Relaxed structures from a DFT study of SiH3(NEt2) adsorbed on Ru(0001), with a quarter layer of O in hcp hollows (2×2)

They can include metastable forms and reference structures, such as a clean host or a free molecule. Learned potentials proposed many of the starting structures, and made any amorphous part.

A slab (C4H13NO4Ru64Si), relaxed in rev-vdW-DF2 with the first 32 atoms held:
87
Lattice="10.8452 0 0 -5.4226 9.3922 0 0 0 28.1484" pbc="T T F"
Ru 0 1.565 5.027
Ru 2.711 1.565 5.027
Ru 5.423 1.565 5.027
Ru 8.134 1.565 5.027
Ru -1.356 3.914 5.027
Ru 1.356 3.914 5.027
Ru 4.066 3.914 5.027
Ru 6.779 3.914 5.027
Ru -2.711 6.262 5.027
Ru 0 6.262 5.027
Ru 2.711 6.262 5.027
Ru 5.423 6.262 5.027
Ru -4.066 8.609 5.027
Ru -1.356 8.609 5.027
Ru 1.356 8.609 5.027
Ru 4.066 8.609 5.027
Ru 1.356 0.783 7.164
Ru 4.066 0.783 7.164
Ru 6.779 0.783 7.164
Ru 9.49 0.783 7.164
Ru 0 3.131 7.164
Ru 2.711 3.131 7.164
Ru 5.423 3.131 7.164
Ru 8.134 3.131 7.164
Ru -1.356 5.479 7.164
Ru 1.356 5.479 7.164
Ru 4.066 5.479 7.164
Ru 6.779 5.479 7.164
Ru -2.711 7.827 7.164
Ru 0 7.827 7.164
Ru 2.711 7.827 7.164
Ru 5.423 7.827 7.164
Ru 2.729 1.549 9.318
Ru 8.141 1.536 9.306
Ru -0.001 1.564 9.275
Ru 5.434 1.56 9.263
Ru -1.329 3.924 9.318
Ru 1.344 3.903 9.289
Ru 4.087 3.916 9.293
Ru 6.756 3.927 9.309
Ru 0.001 6.247 9.286
Ru 5.428 6.241 9.294
Ru -2.701 6.257 9.262
Ru 2.711 6.266 9.3
Ru -4.043 8.609 9.315
Ru -1.373 8.624 9.295
Ru 1.374 8.616 9.293
Ru 4.057 8.622 9.307
Ru 8.116 3.122 11.339
Ru 2.723 3.152 11.323
Ru 4.101 5.443 11.335
Ru 5.411 7.807 11.33
Ru 1.435 0.738 11.408
Ru 6.845 0.773 11.398
Ru 9.428 0.765 11.392
Ru 0.007 3.171 11.428
Ru 5.425 3.231 11.413
Ru 1.34 5.437 11.373
Ru 6.693 5.431 11.405
Ru -1.318 5.459 11.438
Ru 0.054 7.798 11.393
Ru -2.723 7.902 11.435
Ru 2.729 7.884 11.441
Ru 4 0.761 11.452
H -1.418 3.867 12.463
H -1.136 8.507 12.492
O 0.039 1.505 12.581
O 5.442 1.624 12.575
O -2.788 6.275 12.585
O 1.272 5.439 13.405
H 5.342 8.044 13.393
Si 0.962 7.053 13.496
H 3.68 5.987 13.719
N 2.635 7.811 13.694
H 7.143 0.296 13.934
H 8.9 0.333 14.077
C 3.67 6.929 14.3
C 5.058 7.54 14.356
C 2.581 9.145 14.362
H 5.817 6.774 14.56
H 0.213 7.376 14.758
H 5.152 8.343 15.102
H 3.354 6.639 15.321
C 2.439 9.108 15.883
H 7.722 0.746 16.241
H 1.566 8.52 16.197
H 3.329 8.703 16.382

A slab (C4H13NO4Ru64Si), relaxed in vdW-DF2 with the first 32 atoms held:
87
Lattice="11.1785 0 0 -5.5893 9.6809 0 0 0 29.0136" pbc="T T F"
Ru 0 1.613 5.181
Ru 2.795 1.613 5.181
Ru 5.589 1.613 5.181
Ru 8.384 1.613 5.181
Ru -1.398 4.034 5.181
Ru 1.398 4.034 5.181
Ru 4.191 4.034 5.181
Ru 6.987 4.034 5.181
Ru -2.795 6.455 5.181
Ru 0 6.455 5.181
Ru 2.795 6.455 5.181
Ru 5.589 6.455 5.181
Ru -4.191 8.874 5.181
Ru -1.398 8.874 5.181
Ru 1.398 8.874 5.181
Ru 4.191 8.874 5.181
Ru 1.398 0.807 7.384
Ru 4.191 0.807 7.384
Ru 6.987 0.807 7.384
Ru 9.782 0.807 7.384
Ru 0 3.227 7.384
Ru 2.795 3.227 7.384
Ru 5.589 3.227 7.384
Ru 8.384 3.227 7.384
Ru -1.398 5.647 7.384
Ru 1.398 5.647 7.384
Ru 4.191 5.647 7.384
Ru 6.987 5.647 7.384
Ru -2.795 8.068 7.384
Ru 0 8.068 7.384
Ru 2.795 8.068 7.384
Ru 5.589 8.068 7.384
Ru -0.003 1.615 9.544
Ru 5.601 1.61 9.536
Ru -2.784 6.45 9.539
Ru 2.808 1.592 9.615
Ru 8.388 1.579 9.593
Ru -1.364 4.049 9.604
Ru 1.38 4.027 9.577
Ru 4.215 4.033 9.576
Ru 6.953 4.053 9.597
Ru 0.001 6.434 9.583
Ru 5.596 6.433 9.581
Ru 2.792 6.46 9.601
Ru -4.165 8.881 9.611
Ru -1.41 8.886 9.615
Ru 1.423 8.883 9.595
Ru 4.172 8.889 9.597
Ru 7.077 0.795 11.737
Ru 9.703 0.782 11.744
Ru 8.357 3.221 11.683
Ru 2.802 3.27 11.666
Ru 1.377 5.613 11.721
Ru 4.238 5.606 11.681
Ru 5.559 8.04 11.666
Ru 0.024 8.06 11.717
Ru 1.492 0.753 11.772
Ru 4.099 0.765 11.781
Ru 0.003 3.288 11.786
Ru 5.586 3.344 11.774
Ru -1.347 5.615 11.773
Ru 6.882 5.601 11.767
Ru 2.818 8.13 11.801
Ru -2.804 8.18 11.771
H -1.496 3.968 12.803
O 0.033 1.55 12.921
O 5.594 1.628 12.902
O -2.84 6.503 12.91
H 0.066 8.109 13.569
O 1.271 5.663 13.825
H 5.432 8.23 13.988
Si 1.065 7.172 14.342
N 2.631 8.079 14.323
H 7.264 0.282 14.446
H 3.786 6.312 14.426
H 9.006 0.356 14.596
C 2.534 9.476 14.912
C 3.734 7.256 14.972
C 5.114 7.922 14.995
H 5.853 7.207 15.36
H 5.152 8.813 15.623
H 0.46 7.215 15.694
H 3.442 7.01 16.001
C 2.387 9.563 16.446
H 7.891 0.937 16.717
H 1.494 9.052 16.804
H 3.252 9.156 16.972
